Relaxed structures from a DFT study of randomly placed Ca vacancies in Al4Ca (I4/mmm); 6.0 per 100 lattice sites, or 30% of the Ca sites

They can include metastable forms, forms that only their symmetry keeps from distorting, and reference structures, such as a clean host or a free molecule. Many lattices were held, and may come from another functional. Learned potentials proposed many of the starting structures, and made any amorphous part.

A periodic cell (160 Al and 28 Ca atoms), relaxed in PBEsol with the lattice free:
188
Lattice="-0.0045 8.4477 -11.5475 0.006 -12.6778 -11.5518 -16.6257 0.0086 -0.001" pbc="T T T"
Al -12.494 -2.123 -20.279
Al -16.577 -6.285 -20.214
Al -12.478 -6.299 -20.186
Al -4.169 -6.322 -20.203
Al -14.522 -4.211 -20.236
Al -10.421 -4.241 -20.221
Al -6.271 -4.176 -20.162
Al -2.033 -4.141 -20.17
Al -8.302 -2.093 -20.211
Al -4.104 -2.055 -20.181
Al -8.357 -6.297 -20.137
Al -16.617 -2.101 -20.034
Al -12.472 -4.192 -18.572
Al -4.153 -4.182 -18.594
Al -8.402 -4.137 -18.565
Al -12.324 -0.049 -18.599
Al -8.459 0.012 -18.615
Al -16.534 -4.275 -18.542
Al -4.097 0.054 -18.53
Al -0.024 0.066 -18.519
Ca -2.106 -6.359 -17.362
Ca -10.382 -6.354 -17.275
Ca -6.26 -6.289 -17.33
Ca -14.535 -2.056 -17.262
Ca -6.256 -2.048 -17.293
Ca -14.53 2.117 -17.316
Ca -6.222 2.114 -17.31
Ca -2.044 -2.126 -17.239
Al -4.246 -8.559 -16.121
Al -16.556 -8.391 -16.124
Al -8.499 0.041 -16.075
Al -8.245 -8.508 -16.043
Al -12.545 -8.407 -16.021
Al -16.549 -4.302 -16.006
Al -12.465 -4.204 -16.024
Al -8.381 -4.16 -16.021
Al -4.161 -4.226 -16.034
Al -12.299 -0.007 -16.047
Al -4.118 0.074 -15.99
Al -0.011 0.076 -15.977
Al -2.086 -8.504 -14.599
Al -10.397 -8.477 -14.451
Al -4.142 -6.396 -14.539
Al -8.289 -6.339 -14.467
Al -16.592 -2.118 -14.472
Al -8.336 -2.065 -14.472
Al -6.3 0.02 -14.489
Al -12.44 2.11 -14.483
Al -14.56 4.25 -14.529
Al -14.582 -8.496 -14.402
Al -6.208 -8.487 -14.404
Al -0.021 -6.39 -14.433
Al -12.504 -6.318 -14.417
Al -2.067 -4.31 -14.398
Al -10.414 -4.192 -14.352
Al -6.255 -4.229 -14.397
Al -12.43 -2.101 -14.407
Al -4.198 -2.107 -14.446
Al -14.483 0.036 -14.413
Al -2.07 0.029 -14.36
Al -8.357 2.111 -14.437
Al -16.587 2.16 -14.374
Al -4.181 2.177 -14.403
Al -10.404 4.243 -14.41
Al -6.2 4.277 -14.429
Al -14.512 -4.254 -14.341
Al -10.384 0.042 -14.279
Al -2.083 4.294 -14.278
Al -10.354 -10.645 -12.879
Al -2.111 -6.556 -12.854
Al -2.07 -2.138 -12.874
Al -14.54 6.326 -12.86
Al -14.742 -10.602 -12.84
Al -6.177 -10.571 -12.792
Al -1.966 -10.452 -12.819
Al -14.608 -6.431 -12.796
Al -10.392 -6.359 -12.847
Al -6.157 -6.406 -12.839
Al -14.53 -2.1 -12.81
Al -10.322 -2.067 -12.762
Al -6.313 -2.049 -12.831
Al -6.305 2.099 -12.841
Al -2.083 2.145 -12.791
Al -14.442 2.217 -12.819
Al -10.431 2.181 -12.772
Al -10.403 6.354 -12.839
Al -6.285 6.439 -12.817
Al -2.014 6.465 -12.772
Ca -12.478 -8.524 -11.581
Ca -8.31 -8.473 -11.586
Ca -0.031 -4.294 -11.578
Ca -4.141 -4.242 -11.601
Ca -16.604 0.04 -11.556
Ca -4.164 0.008 -11.581
Ca -8.319 4.264 -11.552
Ca -4.094 -12.607 -11.495
Ca -8.287 -4.28 -11.542
Ca -12.474 -4.246 -11.515
Ca -12.452 -0.005 -11.493
Ca -0.003 4.242 -11.512
Ca -4.182 4.28 -11.522
Al -10.338 -10.675 -10.332
Al -14.706 -10.561 -10.285
Al -1.937 -10.465 -10.269
Al -2.107 -6.552 -10.321
Al -14.619 -6.455 -10.257
Al -10.389 -6.363 -10.303
Al -6.135 -6.43 -10.279
Al -14.557 -2.144 -10.257
Al -6.28 -2.098 -10.283
Al -2.088 -2.135 -10.334
Al -6.319 2.071 -10.306
Al -2.094 2.133 -10.252
Al -14.467 2.19 -10.266
Al -14.524 6.385 -10.315
Al -10.425 6.351 -10.285
Al -6.318 6.46 -10.26
Al -6.191 -10.519 -10.246
Al -10.306 -2.057 -10.231
Al -10.417 2.177 -10.24
Al -2.03 6.446 -10.229
Al -2.086 -4.31 -8.858
Al -10.399 -8.512 -8.818
Al -6.265 4.255 -8.775
Al -12.488 -6.399 -8.69
Al -8.27 -6.355 -8.711
Al -0.038 -6.36 -8.651
Al -14.588 -4.282 -8.654
Al -10.367 -4.236 -8.736
Al -6.182 -4.248 -8.673
Al -0.027 -2.182 -8.684
Al -12.456 -2.147 -8.653
Al -4.159 -2.141 -8.686
Al -14.563 0.02 -8.705
Al -6.214 -0.006 -8.702
Al -2.115 -0.032 -8.747
Al -16.605 2.115 -8.653
Al -4.212 2.092 -8.687
Al -14.522 4.284 -8.718
Al -2.099 4.266 -8.67
Al -14.518 -8.507 -8.584
Al -6.229 -8.459 -8.568
Al -2.057 -8.479 -8.584
Al -4.128 -6.331 -8.615
Al -8.276 -2.118 -8.565
Al -10.352 0.039 -8.648
Al -8.336 2.137 -8.645
Al -12.455 2.171 -8.569
Al -10.423 4.277 -8.615
Al -12.413 -4.311 -7.098
Al -8.328 -4.301 -7.063
Al -0.174 -4.274 -7.058
Al -0.071 -0.086 -7.112
Al -12.472 -0.01 -7.074
Al -4.153 -0.025 -7.071
Al -4.254 4.182 -7.101
Al -16.567 4.295 -7.101
Al -3.988 -4.219 -7.048
Al -8.23 0.067 -7.042
Al -8.269 4.206 -7.044
Al -12.546 4.325 -7.003
Ca -2.064 2.139 -5.866
Ca -14.563 -2.18 -5.839
Ca -6.213 -2.159 -5.771
Ca -10.361 -2.09 -5.804
Ca -14.584 2.073 -5.81
Ca -10.418 2.128 -5.755
Al -12.401 -4.281 -4.555
Al -0.107 -0.108 -4.568
Al -8.344 -4.278 -4.504
Al -4.009 -4.187 -4.49
Al -0.151 -4.236 -4.505
Al -12.504 -0.015 -4.516
Al -4.109 -0.008 -4.524
Al -8.229 0.052 -4.516
Al -0.038 2.084 -3.078
Al -12.472 -2.154 -2.958
Al -8.313 -2.106 -2.955
Al -10.375 -0.037 -2.955
Al -16.617 -2.122 -2.913
Al -4.134 -2.093 -2.851
Al -14.609 -0.006 -2.93
Al -6.181 0.04 -2.892
Al -12.53 2.109 -2.88
Al -8.266 2.097 -2.88
Al -4.114 2.094 -2.882
Al -2.084 0.065 -2.841
Ca -12.518 0.041 -0.062

A periodic cell (160 Al and 28 Ca atoms), relaxed in PBEsol with the lattice free:
188
Lattice="-12.6023 8.411 -0.0005 8.3749 8.371 11.5628 8.373 8.3682 -11.5589" pbc="T T T"
Ca 8.384 8.389 -11.515
Al -2.085 14.738 -10.28
Al 6.386 10.616 -10.237
Al -2.056 12.658 -8.652
Al 2.126 12.698 -8.683
Al 0.046 14.813 -8.738
Al -2.031 16.873 -8.741
Al 6.376 8.474 -8.618
Al 0.027 10.602 -8.586
Al 4.248 10.609 -8.612
Al 8.433 10.554 -8.605
Al 6.324 12.672 -8.61
Al -4.169 14.771 -8.643
Al -4.14 12.679 -7.055
Al 4.233 8.46 -7.049
Al 8.427 12.658 -6.994
Al 0.038 12.817 -7.049
Al 4.212 12.801 -7.028
Al -4.032 16.863 -7.037
Al 0.017 16.884 -7.037
Ca 2.062 6.265 -5.812
Ca 6.33 6.333 -5.778
Ca -2.089 10.531 -5.808
Ca 2.102 10.595 -5.775
Ca 6.325 10.55 -5.741
Al -0.016 8.397 -4.53
Al 4.207 8.429 -4.5
Al -8.432 12.559 -4.531
Al -4.15 12.659 -4.52
Al 0.007 12.775 -4.506
Al 4.206 12.796 -4.479
Al 4.177 16.84 -4.461
Al -4.032 16.85 -4.496
Al 0.048 16.861 -4.501
Al 8.317 16.852 -4.479
Al 0.088 20.925 -4.485
Al 8.438 12.647 -4.442
Al 2.024 4.159 -3.015
Al -0.051 6.228 -3.003
Al -2.151 8.332 -2.983
Al -6.375 8.356 -3.023
Al 6.361 8.398 -2.954
Al -4.226 10.475 -3.032
Al -0.035 10.554 -2.967
Al -6.311 12.548 -2.951
Al 4.143 6.276 -2.941
Al 2.082 8.347 -2.914
Al -8.446 10.428 -2.938
Al 8.42 10.518 -2.862
Al 4.183 10.578 -2.949
Al -2.082 12.579 -2.887
Al 2.093 12.623 -2.882
Al 6.306 12.635 -2.86
Al -4.195 14.733 -2.914
Al 12.593 14.662 -2.87
Al 10.475 16.777 -2.877
Al 10.554 12.58 -2.841
Al 8.379 14.743 -2.822
Al 0 14.779 -2.841
Al 4.176 14.778 -2.776
Al -2.027 16.816 -2.826
Al 2.093 16.805 -2.803
Al 6.26 16.787 -2.804
Al -0.006 18.892 -2.794
Al 4.154 18.876 -2.769
Al 2.081 20.962 -2.765
Al 8.364 18.828 -2.744
Al 6.267 6.266 -1.37
Al -6.264 10.399 -1.379
Al -2.187 10.396 -1.371
Al 2.001 2.144 -1.337
Al 1.992 6.179 -1.339
Al -6.239 6.348 -1.334
Al -2.115 6.262 -1.335
Al 2.066 10.473 -1.348
Al 6.275 10.485 -1.321
Al -2.115 14.681 -1.28
Al 10.489 10.485 -1.207
Al 2.06 14.689 -1.207
Al 6.28 14.699 -1.195
Al 10.503 14.694 -1.223
Al 14.648 14.655 -1.174
Al 10.478 18.849 -1.192
Al 2.062 18.867 -1.152
Al 6.253 18.864 -1.165
Ca 4.144 8.332 -0.103
Ca -8.441 8.436 -0.087
Ca -0.023 8.36 -0.11
Ca -8.39 12.552 -0.119
Ca -4.229 12.562 -0.109
Ca -4.19 4.232 0.01
Ca -0.068 12.522 -0.046
Ca 4.157 12.56 -0.004
Ca 8.371 12.571 0.045
Ca -4.237 16.762 -0.04
Ca 8.396 20.996 0.049
Ca 12.565 12.56 0.117
Ca -0.049 16.757 0.088
Ca 4.153 16.761 0.135
Ca 8.374 16.772 0.113
Ca 12.613 16.813 0.115
Ca 4.16 20.973 0.114
Al 2.044 2.218 1.215
Al 2.015 6.188 1.227
Al -2.085 6.321 1.215
Al -6.208 6.452 1.207
Al -6.246 10.398 1.165
Al -2.231 10.353 1.169
Al 2.04 10.411 1.196
Al 6.255 10.429 1.214
Al -6.36 14.634 1.177
Al -2.164 14.616 1.246
Al 10.431 10.428 1.332
Al 2.023 14.599 1.328
Al 6.251 14.636 1.343
Al 10.48 14.679 1.337
Al 14.676 14.699 1.37
Al 2.047 18.858 1.382
Al 6.289 18.894 1.371
Al 10.498 18.916 1.352
Al -0.079 10.422 2.741
Al 4.161 6.259 2.845
Al -4.166 6.415 2.836
Al 6.227 8.31 2.775
Al 4.134 10.375 2.766
Al -8.382 10.527 2.759
Al -6.3 12.533 2.767
Al -2.197 12.483 2.795
Al -4.273 14.579 2.814
Al -0.022 6.345 2.898
Al 2.075 8.325 2.86
Al -6.272 8.445 2.917
Al -2.12 8.37 2.886
Al 8.302 10.337 2.895
Al -4.233 10.47 2.859
Al 1.971 12.47 2.898
Al 6.184 12.493 2.868
Al 10.424 12.547 2.913
Al -0.101 14.521 2.902
Al 4.121 14.537 2.942
Al 8.364 14.632 2.934
Al -2.253 16.694 2.889
Al 1.977 16.711 2.928
Al 6.257 16.756 2.918
Al 10.495 16.798 2.925
Al 2.083 20.982 2.95
Al 2.161 4.197 2.957
Al 12.573 14.686 2.958
Al -0.078 18.792 2.958
Al 4.165 18.889 2.957
Al 4.23 8.391 4.492
Al -0.049 8.466 4.52
Al 4.083 12.328 4.493
Al -0.186 12.373 4.506
Al 8.264 12.446 4.457
Al -8.277 12.541 4.508
Al -4.261 12.524 4.513
Al -4.394 16.599 4.499
Al -0.176 16.611 4.497
Al 4.12 16.708 4.462
Al 8.376 16.789 4.491
Al -0.057 20.944 4.495
Al -4.183 8.441 4.566
Ca 6.207 14.593 5.72
Ca -2.224 18.771 5.745
Ca 2.035 18.829 5.745
Ca 2.16 6.338 5.822
Ca 2 14.531 5.752
Al 4.095 12.35 7.041
Al 8.251 12.448 6.985
Al -4.39 16.609 7.048
Al -0.18 16.626 7.042
Al 4.124 16.699 6.986
Al 4.26 8.441 7.067
Al -0.153 12.413 7.065
Al -4.264 12.537 7.065
Al 8.325 10.37 8.58
Al 6.213 12.549 8.623
Al 4.168 14.571 8.559
Al 2.009 12.548 8.68
Al -2.182 12.561 8.74
Al -4.242 14.614 8.749
Al -0.039 14.559 8.682
Al -2.236 16.753 8.672
Al 6.249 8.391 8.809
Al 4.208 10.423 8.812
Al 6.382 10.571 10.342
Al -2.127 14.674 10.312

A periodic cell (160 Al and 28 Ca atoms), relaxed in PBEsol with the lattice free:
188
Lattice="8.3589 4.1963 -11.5655 -10.4545 10.4939 -5.7864 4.1802 12.5878 11.5658" pbc="T T T"
Ca -2.074 14.687 -17.32
Al 0.027 12.594 -16.065
Al -2.061 12.588 -14.434
Al 0.037 14.691 -14.437
Al 2.109 10.499 -12.898
Al -2.111 14.734 -12.891
Ca 4.218 8.415 -11.601
Ca -4.224 12.641 -11.608
Ca -0.005 12.625 -11.593
Ca -0.023 16.828 -11.584
Ca 0.012 20.989 -11.524
Al 2.102 10.522 -10.372
Al 6.294 6.32 -10.256
Al -2.107 10.495 -10.295
Al -2.133 14.74 -10.349
Al 2.158 14.715 -10.293
Al 2.119 18.873 -10.273
Al 2.107 8.411 -8.815
Al 4.228 10.517 -8.834
Al -6.253 12.649 -8.763
Al -0.003 14.678 -8.78
Al 6.222 4.187 -8.684
Al 4.166 6.378 -8.69
Al 8.411 6.37 -8.675
Al -2.091 8.348 -8.696
Al 6.239 8.468 -8.714
Al -4.209 10.527 -8.708
Al 0.02 10.482 -8.735
Al -2.108 12.636 -8.739
Al 2.136 12.588 -8.725
Al 6.273 12.626 -8.678
Al -4.219 14.728 -8.731
Al 4.273 14.668 -8.675
Al -2.15 16.826 -8.734
Al -0.028 18.88 -8.687
Al 2.12 20.979 -8.681
Al 2.126 16.789 -8.639
Al 0.012 12.594 -7.153
Al 4.069 4.296 -7.091
Al 0.109 8.364 -7.145
Al -4.246 8.462 -7.079
Al 4.101 8.547 -7.101
Al 8.298 8.498 -7.06
Al 4.201 12.457 -7.066
Al -8.262 12.551 -7.058
Al -4.18 12.634 -7.094
Al -0.068 16.715 -7.128
Al -4.233 16.817 -7.067
Al 4.279 16.826 -7.057
Al 0.047 21.022 -7.062
Al 8.245 12.496 -6.954
Ca -2.042 10.472 -5.866
Ca -2.113 6.33 -5.796
Ca 6.202 6.365 -5.838
Ca -6.286 14.733 -5.769
Ca 2.141 14.672 -5.84
Ca 2.067 18.841 -5.81
Ca -2.077 18.902 -5.791
Ca 6.258 14.671 -5.707
Al 0.152 8.366 -4.62
Al 4.094 8.554 -4.574
Al 0.037 12.561 -4.625
Al -0.06 16.705 -4.59
Al 0.021 4.223 -4.51
Al 4.075 4.313 -4.535
Al -4.203 8.49 -4.516
Al 8.27 8.488 -4.507
Al 4.125 12.401 -4.515
Al -8.265 12.562 -4.495
Al -4.122 12.604 -4.538
Al -4.157 16.756 -4.511
Al 4.208 16.801 -4.494
Al 0.049 21.018 -4.505
Al 4.166 20.952 -4.503
Al 0.045 25.108 -4.481
Al 8.251 12.506 -4.422
Al 8.338 16.894 -4.417
Al 0.033 10.479 -3.07
Al -2.02 8.437 -2.998
Al 0.002 14.63 -3.046
Al 2.058 16.722 -2.953
Al -0.015 18.839 -3.009
Al -4.111 6.312 -2.925
Al 0.073 6.324 -2.939
Al 4.153 6.387 -2.935
Al -6.247 8.432 -2.871
Al 2.093 8.425 -2.906
Al 6.183 8.397 -2.919
Al 2.057 12.527 -2.873
Al -6.193 12.609 -2.888
Al -2.039 12.592 -2.927
Al 10.426 12.578 -2.926
Al 4.093 14.611 -2.91
Al -8.356 14.736 -2.906
Al 8.353 14.691 -2.858
Al -2.082 16.743 -2.9
Al -6.237 16.796 -2.856
Al 4.143 18.873 -2.855
Al -2.117 20.938 -2.904
Al 6.268 20.958 -2.886
Al -0.015 23.056 -2.853
Al 4.161 23.068 -2.902
Al -2.048 4.227 -2.836
Al 2.078 4.26 -2.792
Al -4.078 10.531 -2.833
Al 4.071 10.464 -2.753
Al 8.305 10.466 -2.758
Al 6.183 12.517 -2.818
Al -4.087 14.672 -2.846
Al 6.24 16.732 -2.826
Al -4.169 18.827 -2.819
Al 8.385 18.893 -2.757
Al 2.098 20.946 -2.84
Al -1.961 6.402 -1.309
Al -6.213 10.535 -1.269
Al -1.861 10.506 -1.284
Al 1.916 14.637 -1.293
Al 6.212 14.621 -1.257
Al -6.235 14.689 -1.27
Al -1.895 14.666 -1.27
Al -2.003 18.804 -1.274
Al 1.981 18.78 -1.293
Al 6.246 18.855 -1.265
Al -2.136 23.084 -1.311
Al 2.083 23.077 -1.268
Al 2.116 6.463 -1.227
Al 1.885 10.409 -1.206
Al 6.146 10.383 -1.198
Al 10.513 14.593 -1.246
Ca -4.122 8.433 -0.05
Ca 0.076 4.218 0.025
Ca 4.051 12.534 0.036
Ca 8.31 12.542 0.047
Ca -4.062 12.596 0.015
Ca 4.124 16.734 -0.02
Ca 8.378 16.743 0.032
Ca -4.132 16.759 0.011
Ca -4.194 20.983 -0.003
Ca -0.018 21.004 -0.008
Ca 4.152 20.953 -0.02
Al -1.968 6.402 1.218
Al 1.892 14.655 1.237
Al -2.115 23.104 1.24
Al 2.138 6.464 1.311
Al 1.905 10.398 1.322
Al 6.15 10.382 1.341
Al -1.853 10.489 1.264
Al 6.207 14.634 1.299
Al -1.904 14.682 1.254
Al -2.006 18.806 1.278
Al 1.971 18.783 1.252
Al -6.252 18.891 1.298
Al 6.253 18.857 1.251
Al -4.089 14.687 2.837
Al 4.061 14.685 2.846
Al 4.128 18.855 2.824
Al -2.11 20.975 2.817
Al 0.042 6.329 2.881
Al 6.181 12.538 2.922
Al -2.044 12.573 2.872
Al 2.007 12.558 2.879
Al 8.34 14.722 2.891
Al 2.049 16.737 2.894
Al -2.064 16.753 2.917
Al 6.193 16.769 2.852
Al -4.152 18.879 2.887
Al -6.239 21.004 2.877
Al -4.193 23.071 2.869
Al 4.072 10.512 2.95
Al -0.002 14.682 2.98
Al -0.002 18.852 3.004
Al 2.037 8.42 3.061
Al -0.004 10.509 3.14
Al 4.037 12.661 4.541
Al -4.154 16.757 4.515
Al 4.128 16.774 4.505
Al -4.15 20.975 4.512
Al 4.181 8.404 4.555
Al -0.024 12.707 4.624
Al 0.006 16.686 4.585
Ca 6.251 14.689 5.759
Ca -2.06 18.847 5.823
Ca 2.019 10.468 5.869
Al 4.102 12.665 7.093
Al 0.04 16.686 7.114
Al 4.224 14.741 8.719
Al 2.071 12.559 8.774
Al 2.151 14.694 10.339
